Relaxed structures: P4/nmm CaHI(001) on R-3m Ba3P2O8(0001)

5 cells of CaHI(001) on 3 of Ba3P2O8(0001), with [110] along [1-210]; the film is strained by +2.1% and −1.7% in the plane and +0.0% along its normal. The learned potential PET-MAD placed the film on the substrate, for up to three pairs of terminations. DFT then relaxed up to 6 Å on each side of the interface, with the rest of the substrate held and the rest of the film rigid, and the same atoms of each slab alone.

The interface (27 Ba, 30 Ca, 30 H, 30 I, 72 O and 18 P atoms), relaxed in r2SCAN+rVV10:
207
Lattice="5.575 0 0 -2.7875 14.4844 0 0 0 60.48" pbc="T T F"
Ba 0.001 -0.001 7.568
Ba 2.788 4.827 7.568
Ba 0.001 9.655 7.568
O 2.78 0.162 7.995
O 1.535 2.341 8.002
O 4.044 2.331 8.003
O -0.008 4.99 7.995
O -1.253 7.17 8.002
O 1.256 7.159 8.003
O 2.78 9.818 7.995
O -1.531 11.987 8.003
O 1.535 11.998 8.002
P 2.786 1.609 8.538
P -0.002 6.437 8.538
P 2.786 11.265 8.538
Ba 0.001 3.222 10.039
Ba 2.788 8.05 10.039
Ba 0.001 12.879 10.039
O 2.785 1.602 10.081
O 2.788 4.827 10.093
O -0.003 6.43 10.081
O 0.001 9.655 10.093
O 2.785 11.258 10.081
O -2.787 14.483 10.093
P 0 0 11.633
P 2.788 4.828 11.633
P 0 9.656 11.633
O 0 1.455 12.155
O 1.528 4.101 12.155
O 4.047 4.101 12.155
O 2.787 6.283 12.155
O -1.26 8.929 12.155
O 1.26 8.929 12.155
O 0 11.111 12.155
O -1.528 13.757 12.155
O 1.528 13.757 12.155
Ba 2.787 1.609 12.695
Ba 0 6.438 12.695
Ba 2.787 11.266 12.695
Ba 0 3.219 14.42
Ba 2.787 8.047 14.42
Ba 0 12.875 14.42
O 1.26 0.727 14.961
O 4.315 0.727 14.961
O 2.787 3.373 14.961
O 1.528 5.556 14.961
O 4.047 5.556 14.961
O 0 8.201 14.961
O -1.26 10.384 14.961
O 1.26 10.384 14.961
O 2.787 13.03 14.961
P 0 0 15.491
P 2.787 4.828 15.491
P 0 9.656 15.491
O 0 0 17.025
Ba 2.787 1.609 17.041
O 2.787 4.828 17.025
Ba 0 6.438 17.041
O 0 9.656 17.025
Ba 2.787 11.266 17.041
O 0 3.219 17.058
O 2.787 8.047 17.058
O 0 12.875 17.058
P 0 3.219 18.592
P 2.787 8.047 18.592
P 0 12.875 18.592
O 1.26 2.491 19.122
O 4.315 2.491 19.122
O 0 4.673 19.122
O 1.528 7.319 19.122
O 4.047 7.319 19.122
O 2.787 9.502 19.122
O -1.26 12.148 19.122
O 1.26 12.148 19.122
O 0 14.33 19.122
Ba 0 0 19.662
Ba 2.787 4.828 19.662
Ba 0 9.656 19.662
Ba 2.787 1.609 21.388
Ba 0 6.438 21.388
Ba 2.787 11.266 21.388
O -0.007 1.761 21.929
O 1.256 3.949 21.932
O 4.304 3.949 21.926
O 2.785 6.588 21.931
O -1.526 8.775 21.925
O 1.522 8.777 21.933
O 0.009 11.415 21.927
O -1.254 13.603 21.922
O 1.272 13.605 21.925
P -0.009 3.22 22.446
P 2.787 8.047 22.447
P 0.009 12.875 22.441
O 2.732 1.614 24.027
O -0.018 3.22 23.988
O 0.005 6.439 24.036
O 2.793 8.049 23.989
O 2.837 11.27 24.028
O 0.011 12.879 23.982
Ba -2.761 14.482 24.047
Ba 2.774 4.83 24.056
Ba -0.015 9.651 24.052
P 2.774 1.609 25.57
P -0.007 6.437 25.58
P 2.807 11.268 25.571
O 1.533 0.879 26.137
O 4.044 0.884 26.073
O 2.784 3.057 26.115
O 1.246 5.713 26.126
O 4.309 5.711 26.11
O -0.01 7.888 26.119
O -1.524 10.539 26.133
O 1.539 10.545 26.084
O 2.8 12.717 26.112
Ba -0.022 3.21 26.503
Ba 2.774 8.052 26.509
Ba 0.035 12.877 26.493
I 4.192 1.154 29.779
I 1.428 4.072 29.84
I 4.211 6.935 29.828
I 1.401 9.856 29.786
I -1.407 12.742 29.873
Ca 1.406 1.165 31.385
Ca 4.203 4.047 31.41
Ca 1.414 6.962 31.404
Ca -1.383 9.839 31.389
Ca 1.397 12.747 31.422
H 0.016 2.604 32.608
H 2.803 2.605 32.607
H 0.017 5.506 32.61
H 2.804 5.503 32.61
H 0.015 8.402 32.607
H 2.802 8.402 32.608
H 0.011 11.29 32.609
H 2.797 11.293 32.609
H 0.011 14.201 32.609
H 2.798 14.198 32.609
Ca 4.195 1.159 33.812
Ca 1.41 4.054 33.812
Ca 4.196 6.953 33.811
Ca 1.406 9.847 33.813
Ca -1.383 12.746 33.809
I 1.407 1.158 35.383
I 4.195 4.055 35.383
I 1.407 6.952 35.383
I -1.38 9.849 35.383
I 1.407 12.745 35.383
I 4.196 1.157 38.569
I 1.409 4.054 38.569
I 4.196 6.951 38.569
I 1.409 9.848 38.569
I -1.379 12.745 38.569
Ca 1.409 1.157 40.142
Ca 4.197 4.054 40.142
Ca 1.409 6.951 40.142
Ca -1.378 9.848 40.142
Ca 1.409 12.745 40.142
H 0.016 2.604 41.355
H 2.801 2.607 41.353
H 0.013 5.504 41.353
H 2.804 5.501 41.355
H 0.016 8.398 41.355
H 2.801 8.401 41.353
H 0.013 11.298 41.353
H 2.804 11.295 41.355
H 0.016 14.192 41.355
H 2.801 14.195 41.353
Ca 4.195 1.159 42.566
Ca 1.408 4.056 42.566
Ca 4.195 6.953 42.566
Ca 1.408 9.85 42.566
Ca -1.38 12.747 42.566
I 1.407 1.158 44.139
I 4.195 4.055 44.139
I 1.407 6.952 44.139
I -1.38 9.849 44.139
I 1.407 12.745 44.139
I 4.196 1.157 47.326
I 1.409 4.054 47.326
I 4.196 6.951 47.326
I 1.409 9.848 47.326
I -1.379 12.745 47.326
Ca 1.409 1.157 48.898
Ca 4.197 4.054 48.898
Ca 1.409 6.951 48.898
Ca -1.378 9.848 48.898
Ca 1.409 12.745 48.898
H 0.014 2.607 50.108
H 2.804 2.607 50.106
H 0.017 5.504 50.106
H 2.802 5.503 50.108
H 0.014 8.4 50.108
H 2.804 8.401 50.106
H 0.017 11.298 50.106
H 2.802 11.297 50.108
H 0.014 14.194 50.108
H 2.804 14.195 50.106
Ca 4.199 1.161 51.315
Ca 1.411 4.057 51.315
Ca 4.199 6.954 51.315
Ca 1.411 9.851 51.315
Ca -1.377 12.748 51.315
I 1.412 1.16 52.908
I 4.199 4.057 52.908
I 1.412 6.954 52.908
I -1.376 9.851 52.908
I 1.412 12.748 52.908

The strained slab of P4/nmm CaHI(001) alone (30 Ca, 30 H and 30 I atoms), relaxed in r2SCAN+rVV10:
90
Lattice="5.575 0 0 -2.7875 14.4844 0 0 0 38.4" pbc="T T F"
I 4.195 1.159 7.657
I 1.407 4.054 7.657
I 4.195 6.952 7.658
I 1.408 9.848 7.658
I -1.381 12.746 7.657
Ca 1.406 1.162 9.248
Ca 4.195 4.057 9.249
Ca 1.407 6.956 9.25
Ca -1.381 9.849 9.249
Ca 1.405 12.749 9.248
H 0.012 2.607 10.454
H 2.801 2.606 10.453
H 0.012 5.504 10.455
H 2.801 5.504 10.455
H 0.014 8.4 10.455
H 2.798 8.399 10.455
H 0.013 11.297 10.454
H 2.798 11.3 10.455
H 0.012 14.195 10.453
H 2.799 14.193 10.454
Ca 4.194 1.156 11.667
Ca 1.407 4.055 11.663
Ca 4.194 6.95 11.666
Ca 1.407 9.85 11.666
Ca -1.381 12.745 11.662
I 1.409 1.156 13.218
I 4.196 4.053 13.218
I 1.409 6.949 13.218
I -1.379 9.846 13.218
I 1.409 12.743 13.218
I 4.198 1.155 16.405
I 1.41 4.051 16.405
I 4.198 6.948 16.405
I 1.41 9.845 16.405
I -1.377 12.742 16.405
Ca 1.411 1.155 17.977
Ca 4.198 4.052 17.977
Ca 1.411 6.949 17.977
Ca -1.377 9.845 17.977
Ca 1.411 12.742 17.977
H 0.018 2.602 19.191
H 2.802 2.605 19.189
H 0.015 5.502 19.189
H 2.805 5.499 19.191
H 0.018 8.396 19.191
H 2.802 8.399 19.189
H 0.015 11.296 19.189
H 2.805 11.292 19.191
H 0.018 14.189 19.191
H 2.802 14.193 19.189
Ca 4.197 1.157 20.401
Ca 1.409 4.054 20.401
Ca 4.197 6.95 20.401
Ca 1.409 9.847 20.401
Ca -1.379 12.744 20.401
I 1.409 1.156 21.975
I 4.196 4.053 21.975
I 1.409 6.949 21.975
I -1.379 9.846 21.975
I 1.409 12.743 21.975
I 4.198 1.155 25.161
I 1.41 4.051 25.161
I 4.198 6.948 25.161
I 1.41 9.845 25.161
I -1.377 12.742 25.161
Ca 1.411 1.155 26.734
Ca 4.198 4.052 26.734
Ca 1.411 6.949 26.734
Ca -1.377 9.845 26.734
Ca 1.411 12.742 26.734
H 0.016 2.604 27.944
H 2.806 2.605 27.942
H 0.018 5.502 27.942
H 2.803 5.501 27.944
H 0.016 8.398 27.944
H 2.806 8.399 27.942
H 0.018 11.296 27.942
H 2.803 11.295 27.944
H 0.016 14.192 27.944
H 2.806 14.193 27.942
Ca 4.2 1.158 29.15
Ca 1.412 4.055 29.15
Ca 4.2 6.952 29.15
Ca 1.412 9.849 29.15
Ca -1.375 12.746 29.15
I 1.413 1.158 30.743
I 4.201 4.054 30.743
I 1.413 6.951 30.743
I -1.374 9.848 30.743
I 1.413 12.745 30.743
